Relaxed structures from a DFT study of As on N's site at the inversion domain boundary of the type IDB* on (10-10) in InN (P63mc)

They can include metastable forms and reference structures, such as a clean host or a free molecule. Learned potentials proposed many of the starting structures, and made any amorphous part.

A guest at one site (AsIn144N143), relaxed in r2SCAN:
288
Lattice="10.6427 0 0 0 11.4441 0 0 0 36.9844" pbc="T T T"
N 7.095 3.539 0.944
In 0.002 5.705 0.948
In 3.546 5.705 0.948
In 7.095 5.705 0.939
N -0.001 9.257 0.939
N 3.548 9.257 0.939
N 7.095 9.257 0.924
In 0.005 11.428 0.934
In 3.542 11.428 0.934
In 7.095 11.427 0.894
N 0.004 3.536 0.952
N 3.543 3.536 0.952
N 5.333 0.683 1.913
N 8.857 0.683 1.913
In 5.327 8.558 1.946
In 8.863 8.558 1.946
N 1.774 0.667 1.965
In 1.774 2.835 1.978
In 5.321 2.85 1.968
In 8.869 2.85 1.968
N 1.774 6.394 1.972
N 5.324 6.39 1.968
N 8.866 6.39 1.968
In 1.774 8.566 1.957
In 5.356 11.425 3.94
In 8.834 11.425 3.94
N 1.774 3.511 4.032
N 5.322 3.527 4.022
N 8.868 3.527 4.022
In 1.774 5.68 4.016
In 5.331 5.694 4.018
In 8.858 5.694 4.017
N 1.774 9.258 4.006
N 5.332 9.256 3.989
N 8.858 9.256 3.989
In 1.774 11.429 4.021
N 3.596 0.683 4.954
N 7.095 0.665 5.026
N 10.593 0.683 4.954
In 7.095 2.836 5.043
N 3.55 6.371 5.023
N 10.64 6.371 5.023
In 3.556 8.525 4.98
In 10.634 8.525 4.98
In 7.095 8.564 5.028
In 3.55 2.853 5.068
In 10.64 2.853 5.068
N 7.095 6.396 5.052
In 3.824 11.323 6.927
In 10.366 11.323 6.927
N 3.609 9.174 7.028
N 10.58 9.174 7.028
In 7.095 0.001 7.098
N 7.095 3.545 7.089
N 3.552 3.615 7.103
N 10.638 3.615 7.103
In 7.095 5.703 7.11
In 3.552 5.779 7.108
In 10.637 5.779 7.108
N 7.095 9.278 7.075
N 5.378 0.703 8.115
N 8.812 0.703 8.115
In 5.311 2.906 8.105
In 8.878 2.906 8.105
N 5.339 6.376 8.131
N 8.851 6.376 8.131
N 1.773 6.451 8.103
In 5.349 8.568 8.101
In 8.84 8.568 8.101
In 1.773 8.701 8.086
As 1.773 0.445 8.189
In 1.773 3.036 8.168
In 5.308 0.685 10.281
In 8.882 0.685 10.281
N 5.312 2.892 10.27
N 8.877 2.892 10.27
In 1.773 6.426 10.268
In 5.327 6.411 10.292
In 8.863 6.411 10.292
N 1.774 8.62 10.262
N 5.32 8.624 10.264
N 8.87 8.624 10.264
N 1.774 2.991 10.355
In 1.773 0.811 10.655
N 7.095 0.025 11.284
In 3.58 3.613 11.309
In 7.095 3.557 11.261
In 10.609 3.613 11.309
N 7.095 5.726 11.293
N 3.549 5.769 11.294
N 10.64 5.769 11.294
In 0.005 9.305 11.263
In 3.542 9.305 11.263
In 7.095 9.304 11.259
N 3.603 0.024 11.408
N 10.586 0.024 11.408
In 7.095 0.72 13.338
N 7.095 2.89 13.327
In 7.095 6.445 13.336
In 0.001 6.459 13.345
In 3.546 6.459 13.345
N 0 8.623 13.329
N 3.548 8.623 13.329
N 7.095 8.612 13.318
In 3.588 0.732 13.437
In 10.602 0.731 13.437
N 3.556 2.899 13.357
N 10.634 2.899 13.357
N 1.774 0.037 14.386
N 5.357 0.019 14.407
N 8.833 0.019 14.407
In 1.774 3.587 14.364
In 5.333 3.587 14.368
In 8.857 3.587 14.368
N 1.774 5.756 14.357
N 5.322 5.756 14.358
N 8.868 5.756 14.358
In 1.774 9.309 14.352
In 5.326 9.296 14.353
In 8.864 9.296 14.353
In 1.774 0.72 16.434
In 5.335 0.719 16.441
In 8.855 0.719 16.441
N 1.774 2.89 16.412
N 5.326 2.889 16.415
N 8.864 2.889 16.415
In 1.774 6.443 16.407
In 5.322 6.44 16.408
In 8.868 6.44 16.408
N 1.774 8.612 16.402
N 5.323 8.608 16.404
N 8.867 8.608 16.404
N 3.551 0.024 17.44
N 10.639 0.024 17.44
In -0.001 3.578 17.431
In 3.548 3.578 17.431
In 7.095 3.58 17.44
N 0 5.747 17.426
N 3.547 5.747 17.426
N 7.095 5.748 17.43
In 3.549 9.298 17.425
In 7.095 9.294 17.431
In 10.642 9.298 17.425
N 7.095 0.017 17.464
In -0.001 0.711 19.486
In 3.548 0.711 19.486
In 7.095 0.712 19.5
N 0 2.881 19.476
N 3.548 2.881 19.476
N 7.095 2.881 19.484
In 0 6.433 19.474
In 3.548 6.433 19.474
In 7.095 6.433 19.478
N 0 8.603 19.472
N 3.548 8.603 19.472
N 7.095 8.601 19.477
N 1.774 0.017 20.5
N 5.318 0.016 20.507
N 8.872 0.016 20.506
In 1.774 3.571 20.495
In 5.32 3.572 20.499
In 8.871 3.572 20.499
N 1.774 5.74 20.493
N 5.32 5.74 20.495
N 8.87 5.74 20.495
In 1.774 9.292 20.492
In 5.321 9.291 20.495
In 8.87 9.291 20.495
In 1.774 0.703 22.547
N 1.774 2.873 22.541
N 5.321 2.873 22.544
N 8.87 2.873 22.544
In 1.774 6.425 22.542
In 5.321 6.425 22.544
In 8.869 6.425 22.544
N 1.774 8.595 22.538
N 5.321 8.594 22.54
N 8.869 8.594 22.54
In 5.32 0.703 22.552
In 8.87 0.703 22.552
N 0.002 0.01 23.564
N 3.546 0.01 23.564
N 7.095 0.01 23.564
In 0.001 3.568 23.555
In 3.547 3.568 23.555
In 7.095 3.568 23.555
N 0.001 5.733 23.56
N 3.547 5.733 23.56
N 7.095 5.733 23.56
In 0.001 9.288 23.553
In 3.547 9.288 23.553
In 7.095 9.289 23.553
In 0.001 0.694 25.618
In 3.547 0.694 25.618
In 7.095 0.694 25.618
N 0 2.858 25.6
N 3.548 2.858 25.6
N 7.095 2.857 25.601
In 0 6.415 25.616
In 3.548 6.415 25.616
In 7.095 6.415 25.616
N 0 8.579 25.598
N 3.548 8.579 25.598
N 7.095 8.579 25.598
N 1.774 0.015 26.601
N 5.321 0.015 26.602
N 8.869 0.015 26.602
In 1.774 3.532 26.597
In 5.321 3.532 26.597
In 8.869 3.532 26.597
N 1.774 5.738 26.602
N 5.322 5.738 26.602
N 8.869 5.738 26.602
In 1.774 9.253 26.594
In 5.321 9.253 26.594
In 8.869 9.253 26.594
In 1.774 0.029 28.758
In 5.322 0.029 28.76
In 8.869 0.029 28.76
N 1.774 3.546 28.755
N 5.322 3.546 28.756
N 8.869 3.546 28.756
In 1.774 5.752 28.761
In 5.322 5.751 28.761
In 8.869 5.751 28.761
N 1.774 9.267 28.752
N 5.321 9.267 28.753
N 8.869 9.267 28.753
In 0 2.868 29.741
In 3.547 2.868 29.741
In 7.095 2.867 29.742
In 0.001 8.589 29.738
In 3.547 8.588 29.738
In 7.095 8.589 29.739
N 0.001 0.704 29.753
N 3.547 0.704 29.753
N 7.095 0.704 29.755
N 0 6.425 29.758
N 3.548 6.425 29.758
N 7.095 6.425 29.758
N 7.095 3.55 31.798
N 0.001 3.55 31.797
N 3.547 3.55 31.797
In 0.001 5.715 31.803
In 3.547 5.715 31.803
In 7.095 5.715 31.804
N 0.001 9.272 31.793
N 3.546 9.272 31.793
N 7.095 9.272 31.794
In 0.002 11.438 31.797
In 3.546 11.438 31.797
In 7.095 11.438 31.8
N 1.774 0.689 32.811
N 5.319 0.689 32.806
N 8.871 0.689 32.806
In 1.774 2.858 32.815
In 5.32 2.859 32.814
In 8.87 2.859 32.814
N 1.774 6.409 32.819
N 5.321 6.41 32.816
N 8.87 6.41 32.816
In 1.774 8.579 32.81
In 5.32 8.579 32.807
In 8.87 8.579 32.807
In 5.315 11.435 34.849
In 8.875 11.435 34.849
N 1.774 3.543 34.865
N 5.318 3.543 34.863
N 8.872 3.543 34.863
In 1.774 5.712 34.865
In 5.319 5.711 34.862
In 8.871 5.711 34.862
N 1.774 9.265 34.858
N 5.318 9.265 34.855
N 8.872 9.265 34.855
In 1.774 11.434 34.855
N 7.095 0.686 35.846
N 0.002 0.681 35.874
N 3.545 0.681 35.874
In 0.001 2.85 35.886
In 3.546 2.85 35.886
In 7.095 2.853 35.879
N 0 6.401 35.886
N 3.547 6.401 35.886
N 7.095 6.4 35.878
In 0 8.571 35.876
In 3.547 8.571 35.876
In 7.095 8.568 35.864

A guest at one site (AsIn144N143), relaxed in r2SCAN:
288
Lattice="10.6427 0 0 0 11.4441 0 0 0 36.9844" pbc="T T T"
In 3.552 0.008 0.936
In 7.084 0.008 0.936
In 10.64 0.012 0.944
N 3.574 3.572 0.906
N 7.062 3.572 0.906
N 10.64 3.564 0.92
In 3.551 5.74 0.943
In 7.085 5.74 0.943
In 10.64 5.736 0.942
N 3.55 9.284 0.942
N 7.087 9.284 0.942
N 10.64 9.286 0.949
In 1.801 2.878 1.893
In 8.836 2.878 1.893
N 1.778 0.708 1.952
N 5.318 0.702 1.973
N 8.859 0.708 1.952
In 5.318 2.874 1.969
N 1.774 6.422 1.961
N 5.318 6.427 1.979
N 8.863 6.422 1.961
In 1.776 8.589 1.961
In 5.318 8.597 1.977
In 8.861 8.589 1.961
N 1.81 3.573 3.927
N 8.826 3.573 3.927
In 1.81 0.005 3.996
In 5.318 0.02 4.026
In 8.827 0.004 3.996
N 5.318 3.561 4.02
In 1.757 5.748 4.021
In 5.318 5.729 4.029
In 8.88 5.748 4.021
N 1.805 9.294 4.002
N 5.318 9.289 4.026
N 8.832 9.294 4.002
In 10.64 2.766 4.748
N 10.64 0.621 4.996
In 3.535 2.889 5.042
In 7.101 2.888 5.042
N 10.64 6.548 4.983
In 3.55 8.577 5.047
In 7.087 8.577 5.047
In 10.64 8.705 5.009
N 3.548 0.72 5.056
N 7.089 0.72 5.056
N 3.539 6.409 5.052
N 7.097 6.409 5.052
In 3.582 0.006 7.1
In 7.057 0.007 7.1
In 10.641 0.083 7.113
N 3.594 3.585 7.098
N 7.046 3.585 7.099
As 10.641 3.632 7.097
In 3.527 5.752 7.12
In 7.112 5.752 7.12
In 10.641 6.136 7.101
N 3.579 9.303 7.085
N 7.06 9.303 7.085
N 10.641 9.335 7.099
N 5.32 0.714 8.131
In 5.32 2.919 8.131
N 5.32 6.393 8.112
N 1.822 6.571 8.112
N 8.817 6.571 8.112
In 5.32 8.593 8.112
In 1.8 8.761 8.146
In 8.839 8.76 8.146
N 1.813 0.575 8.174
N 8.826 0.576 8.174
In 2.005 2.772 8.258
In 8.634 2.772 8.258
In 1.781 0.579 10.346
In 8.863 0.579 10.346
In 5.322 0.671 10.293
N 5.322 2.881 10.297
In 1.777 6.428 10.261
In 5.322 6.366 10.273
In 8.866 6.427 10.261
N 1.778 8.64 10.307
N 5.322 8.571 10.276
N 8.866 8.64 10.307
N 1.819 2.784 10.386
N 8.824 2.784 10.386
In 0 3.528 11.247
N 0 5.705 11.248
In 3.564 3.547 11.333
In 7.079 3.547 11.333
N 3.536 5.713 11.28
N 7.107 5.713 11.28
In 0 9.254 11.318
In 3.572 9.255 11.298
In 7.072 9.255 11.298
N 0 11.408 11.339
N 3.58 11.413 11.323
N 7.064 11.413 11.323
N 0.002 2.87 13.327
In 0.002 6.386 13.32
In 3.548 6.408 13.338
In 7.098 6.408 13.338
N 3.553 8.571 13.35
N 7.093 8.571 13.35
In 0.002 0.704 13.366
In 3.557 0.686 13.362
In 7.089 0.686 13.362
N 3.561 2.852 13.376
N 7.084 2.852 13.376
N 0.002 8.553 13.357
N 1.774 5.712 14.35
N 8.872 5.712 14.35
In 1.772 3.543 14.361
In 5.323 3.548 14.395
In 8.874 3.543 14.361
N 5.323 5.717 14.356
In 1.775 9.263 14.361
In 5.323 9.263 14.372
In 8.871 9.263 14.361
N 1.776 11.435 14.366
N 5.323 11.431 14.382
N 8.87 11.435 14.366
In 1.777 0.685 16.413
In 5.324 0.685 16.424
In 8.87 0.685 16.413
N 1.774 2.854 16.41
N 5.324 2.854 16.434
N 8.873 2.854 16.41
In 1.774 6.408 16.398
In 5.324 6.409 16.407
In 8.873 6.408 16.398
N 1.777 8.577 16.409
N 5.324 8.576 16.418
N 8.871 8.577 16.409
In 0.002 3.548 17.429
In 3.544 3.549 17.435
In 7.103 3.549 17.435
N 0.002 5.717 17.422
N 3.547 5.718 17.423
N 7.1 5.718 17.423
In 0.002 9.269 17.427
In 3.548 9.269 17.431
In 7.099 9.269 17.431
N 0.002 11.438 17.43
N 3.548 11.438 17.435
N 7.1 11.437 17.435
In 0.003 0.688 19.475
In 3.549 0.689 19.479
In 7.099 0.689 19.479
N 0.003 2.858 19.475
N 3.548 2.858 19.48
N 7.1 2.858 19.48
In 0.003 6.411 19.469
In 3.549 6.411 19.47
In 7.099 6.411 19.47
N 0.003 8.58 19.474
N 3.55 8.579 19.477
N 7.098 8.579 19.477
In 1.775 3.552 20.495
In 5.324 3.552 20.493
In 8.873 3.552 20.495
N 1.775 5.721 20.491
N 5.324 5.721 20.489
N 8.872 5.721 20.491
In 1.775 9.273 20.493
In 5.324 9.273 20.493
In 8.872 9.273 20.493
N 1.775 11.442 20.496
N 5.324 11.442 20.496
N 8.873 11.442 20.496
In 1.775 0.69 22.542
In 5.323 0.691 22.542
In 8.872 0.69 22.542
N 1.775 2.86 22.541
N 5.323 2.86 22.539
N 8.872 2.86 22.541
In 1.776 6.413 22.538
In 5.323 6.413 22.538
In 8.871 6.413 22.538
N 1.776 8.582 22.54
N 5.323 8.582 22.54
N 8.871 8.582 22.54
N 0.002 0.001 23.559
N 3.55 0.002 23.559
N 7.097 0.002 23.559
In 0.002 3.558 23.551
In 3.55 3.558 23.55
In 7.097 3.558 23.55
N 0.002 5.724 23.556
N 3.55 5.724 23.555
N 7.097 5.724 23.555
In 0.002 9.28 23.551
In 3.55 9.28 23.551
In 7.097 9.28 23.551
In 0.001 0.691 25.612
In 3.549 0.691 25.612
In 7.097 0.691 25.612
N 0.001 2.854 25.597
N 3.549 2.854 25.597
N 7.096 2.854 25.597
In 0.001 6.413 25.61
In 3.549 6.413 25.61
In 7.096 6.413 25.61
N 0.001 8.576 25.598
N 3.549 8.576 25.598
N 7.096 8.576 25.598
N 1.775 0.014 26.598
N 5.323 0.014 26.598
N 8.87 0.014 26.598
In 1.775 3.532 26.591
In 5.323 3.532 26.591
In 8.87 3.532 26.591
N 1.775 5.738 26.596
N 5.323 5.738 26.596
N 8.87 5.738 26.596
In 1.775 9.252 26.594
In 5.323 9.252 26.594
In 8.87 9.252 26.594
N 1.772 3.552 28.749
N 5.321 3.551 28.749
N 8.87 3.552 28.749
In 1.773 0.034 28.756
In 5.321 0.034 28.756
In 8.869 0.034 28.756
In 1.773 5.758 28.755
In 5.321 5.758 28.755
In 8.869 5.758 28.755
N 1.773 9.273 28.753
N 5.321 9.273 28.753
N 8.869 9.273 28.753
In -0.001 2.875 29.736
In 3.546 2.875 29.732
In 7.096 2.875 29.732
In -0.001 8.597 29.74
In 3.547 8.597 29.739
In 7.095 8.597 29.739
N 0 0.712 29.753
N 3.547 0.711 29.751
N 7.095 0.711 29.751
N 0 6.434 29.753
N 3.547 6.434 29.75
N 7.095 6.434 29.75
In 3.544 0.006 31.797
In 7.095 0.006 31.797
In 10.641 0.007 31.8
N 3.543 3.564 31.783
N 7.096 3.564 31.783
N 10.641 3.564 31.789
In 3.545 5.73 31.798
In 7.094 5.73 31.798
In 10.641 5.73 31.8
N 3.544 9.285 31.793
N 7.095 9.285 31.793
N 10.641 9.285 31.795
N 1.772 0.704 32.812
N 5.32 0.703 32.806
N 8.867 0.704 32.812
In 1.773 2.874 32.803
In 5.32 2.873 32.791
In 8.867 2.874 32.803
N 1.773 6.426 32.813
N 5.32 6.427 32.808
N 8.867 6.426 32.813
In 1.772 8.596 32.813
In 5.32 8.596 32.808
In 8.867 8.596 32.813
N 1.774 3.565 34.849
N 5.319 3.569 34.831
N 8.864 3.565 34.849
In 1.772 0.01 34.86
In 5.319 0.009 34.851
In 8.866 0.01 34.86
In 1.772 5.735 34.861
In 5.319 5.736 34.855
In 8.865 5.735 34.861
N 1.771 9.286 34.862
N 5.319 9.285 34.855
N 8.866 9.286 34.862
N 3.548 0.703 35.875
N 7.089 0.703 35.874
N 10.64 0.702 35.879
In 3.556 2.873 35.854
In 7.082 2.873 35.854
In 10.64 2.872 35.86
N 3.547 6.427 35.878
N 7.09 6.427 35.878
N 10.64 6.427 35.878
In 3.547 8.595 35.879
In 7.09 8.595 35.879
In 10.64 8.596 35.883

A guest at one site (AsIn144N143), relaxed in r2SCAN:
288
Lattice="10.6427 0 0 0 11.4441 0 0 0 36.9844" pbc="T T T"
In 0 0.017 0.948
In 3.58 0.004 0.874
In 7.063 0.004 0.874
N 3.551 3.55 0.941
N 7.092 3.55 0.941
In 0 5.707 0.943
In 3.556 5.716 0.941
In 7.087 5.716 0.941
N 0 9.291 0.938
N 3.559 9.278 0.927
N 7.083 9.278 0.926
N 0 3.537 0.958
N 1.824 0.7 1.893
N 8.819 0.7 1.893
N 1.776 6.416 1.941
N 8.867 6.416 1.941
In 1.779 8.571 1.924
In 8.864 8.571 1.924
N 5.321 0.69 1.953
In 1.781 2.874 1.99
In 5.321 2.862 1.972
In 8.862 2.874 1.99
N 5.321 6.412 1.98
In 5.321 8.582 1.968
In 1.998 11.341 3.879
In 8.644 11.34 3.879
In 5.321 0.009 4.01
N 5.321 3.542 4.025
N 1.818 3.672 4
N 8.824 3.672 4
In 5.321 5.707 4.028
In 1.8 5.831 4.016
In 8.842 5.831 4.015
N 1.818 9.188 3.993
N 8.824 9.188 3.993
N 5.321 9.282 4.014
In 3.532 2.87 5.041
In 7.11 2.87 5.041
As 0 0.717 5.111
N 3.599 0.702 5.059
N 7.044 0.702 5.058
In 0 3.224 5.057
N 0 6.449 5.07
N 3.575 6.411 5.082
N 7.067 6.411 5.082
In 3.58 8.562 5.066
In 7.063 8.562 5.066
In 0 8.65 5.056
In 3.539 0.018 7.119
In 7.104 0.018 7.119
N 3.539 3.538 7.106
N 7.104 3.538 7.106
In 3.556 5.705 7.131
In 7.087 5.705 7.131
N 3.552 9.296 7.102
N 7.091 9.296 7.102
N 0 3.669 7.174
In 0 5.823 7.167
N 0 9.189 7.172
In 0 11.325 7.472
N 5.321 0.669 8.122
In 1.759 2.886 8.124
In 5.321 2.871 8.104
In 8.884 2.886 8.124
N 1.808 6.398 8.147
N 5.321 6.406 8.122
N 8.835 6.398 8.147
In 1.817 8.585 8.136
In 5.321 8.619 8.114
In 8.826 8.585 8.136
N 1.822 0.673 8.227
N 8.82 0.673 8.227
In 5.321 0.668 10.284
N 1.775 2.905 10.294
N 5.321 2.876 10.27
N 8.868 2.905 10.294
In 1.78 6.389 10.307
In 5.321 6.399 10.283
In 8.863 6.389 10.307
N 1.78 8.599 10.296
N 5.321 8.606 10.275
N 8.863 8.599 10.296
In 1.804 0.706 10.37
In 8.839 0.706 10.37
N 0 0.005 11.306
In 0 3.568 11.285
In 3.559 3.562 11.276
In 7.083 3.562 11.276
N 0 5.73 11.299
N 3.558 5.724 11.299
N 7.085 5.724 11.299
In 0 9.282 11.273
In 3.553 9.277 11.283
In 7.09 9.277 11.283
N 3.573 11.439 11.328
N 7.07 11.439 11.328
N 0 2.87 13.338
N 3.551 2.873 13.334
N 7.092 2.873 13.334
In 0 6.433 13.346
In 3.551 6.426 13.346
In 7.092 6.426 13.346
N 0 8.599 13.332
N 3.551 8.591 13.338
N 7.092 8.591 13.338
In 0 0.703 13.358
In 3.559 0.706 13.366
In 7.083 0.706 13.366
N 1.777 0.008 14.363
N 5.321 0.004 14.383
N 8.866 0.008 14.363
In 1.775 3.561 14.352
In 5.321 3.562 14.359
In 8.867 3.561 14.352
N 1.774 5.731 14.355
N 5.321 5.73 14.363
N 8.869 5.731 14.355
In 1.775 9.282 14.353
In 5.321 9.28 14.361
In 8.868 9.282 14.353
In 1.774 0.7 16.409
In 5.321 0.7 16.422
In 8.868 0.7 16.41
N 1.774 2.869 16.401
N 5.321 2.869 16.406
N 8.868 2.869 16.401
In 1.774 6.421 16.403
In 5.321 6.421 16.408
In 8.869 6.421 16.403
N 1.774 8.591 16.401
N 5.321 8.589 16.408
N 8.869 8.591 16.401
N 0 0.006 17.425
N 3.545 0.006 17.43
N 7.098 0.006 17.43
In 0 3.56 17.42
In 3.546 3.56 17.424
In 7.096 3.56 17.424
N 0 5.729 17.421
N 3.546 5.729 17.424
N 7.096 5.729 17.424
In 0 9.281 17.421
In 3.546 9.281 17.424
In 7.096 9.281 17.424
In 0 0.697 19.471
In 3.546 0.697 19.475
In 7.096 0.697 19.475
N 0 2.866 19.467
N 3.547 2.866 19.47
N 7.095 2.866 19.47
In 0 6.419 19.468
In 3.547 6.419 19.47
In 7.096 6.419 19.47
N 0 8.588 19.467
N 3.547 8.588 19.47
N 7.096 8.588 19.47
N 1.772 0.004 20.49
N 5.321 0.004 20.49
N 8.87 0.004 20.49
In 1.773 3.558 20.487
In 5.321 3.558 20.488
In 8.87 3.558 20.487
N 1.773 5.727 20.488
N 5.321 5.727 20.488
N 8.87 5.727 20.488
In 1.773 9.28 20.487
In 5.321 9.28 20.487
In 8.87 9.279 20.487
In 1.773 0.694 22.537
In 5.321 0.694 22.537
In 8.869 0.694 22.537
N 1.774 2.864 22.534
N 5.321 2.864 22.534
N 8.869 2.864 22.534
In 1.774 6.416 22.536
In 5.321 6.416 22.536
In 8.869 6.416 22.536
N 1.774 8.585 22.533
N 5.321 8.585 22.533
N 8.869 8.585 22.533
In 0 3.56 23.546
In 3.547 3.56 23.546
In 7.095 3.56 23.546
In 0 9.281 23.545
In 3.547 9.281 23.545
In 7.095 9.281 23.545
N 0 0.003 23.552
N 3.547 0.003 23.552
N 7.095 0.003 23.552
N 0 5.725 23.553
N 3.547 5.725 23.553
N 7.095 5.725 23.553
In 0 0.69 25.605
In 3.547 0.69 25.606
In 7.095 0.69 25.606
N 0 2.854 25.593
N 3.547 2.854 25.593
N 7.095 2.854 25.593
In 0 6.411 25.607
In 3.548 6.411 25.608
In 7.095 6.411 25.608
N 0 8.574 25.591
N 3.548 8.575 25.592
N 7.095 8.575 25.592
N 1.773 0.012 26.589
N 5.321 0.013 26.591
N 8.869 0.012 26.589
In 1.773 3.529 26.589
In 5.321 3.529 26.59
In 8.869 3.529 26.589
N 1.774 5.735 26.594
N 5.321 5.735 26.595
N 8.869 5.735 26.594
In 1.773 9.25 26.587
In 5.321 9.251 26.587
In 8.869 9.25 26.587
In 1.772 0.032 28.747
In 5.321 0.032 28.749
In 8.87 0.032 28.747
N 1.773 3.548 28.748
N 5.321 3.548 28.749
N 8.87 3.548 28.748
N 1.772 9.269 28.745
N 5.321 9.27 28.747
N 8.87 9.269 28.745
In 1.773 5.754 28.753
In 5.321 5.753 28.754
In 8.87 5.754 28.753
N 0 0.708 29.744
N 3.545 0.709 29.74
N 7.097 0.709 29.74
In 0 2.872 29.736
In 3.546 2.872 29.734
In 7.096 2.872 29.734
N 3.547 6.429 29.749
N 7.096 6.429 29.749
In 0 8.592 29.733
In 3.546 8.592 29.73
In 7.096 8.592 29.73
N 0 6.429 29.751
In 0 0.001 31.79
In 3.542 0.001 31.784
In 7.101 0.001 31.784
N 0 3.557 31.791
N 3.544 3.557 31.79
N 7.098 3.557 31.79
In 0 5.723 31.799
In 3.545 5.723 31.796
In 7.097 5.723 31.796
N 0 9.279 31.788
N 3.545 9.279 31.785
N 7.098 9.279 31.785
N 1.772 0.697 32.802
N 5.321 0.701 32.776
N 8.871 0.697 32.802
In 1.772 2.868 32.811
In 5.321 2.869 32.802
In 8.87 2.868 32.811
N 1.773 6.419 32.813
N 5.321 6.418 32.805
N 8.869 6.419 32.813
In 1.773 8.589 32.806
In 5.321 8.586 32.795
In 8.869 8.589 32.806
In 1.769 0.003 34.848
In 5.321 0 34.811
In 8.874 0.003 34.848
N 5.321 9.275 34.842
N 1.77 3.556 34.861
N 5.321 3.558 34.851
N 8.873 3.556 34.861
In 1.772 5.725 34.861
In 5.321 5.724 34.851
In 8.87 5.725 34.861
N 1.774 9.277 34.855
N 8.868 9.277 34.855
N 3.559 0.702 35.829
N 7.084 0.702 35.828
N 0 0.692 35.876
In 0 2.86 35.887
In 3.549 2.87 35.875
In 7.094 2.87 35.875
N 0 6.417 35.884
N 3.55 6.412 35.878
N 7.092 6.412 35.878
In 0 8.588 35.875
In 3.552 8.58 35.866
In 7.09 8.58 35.866
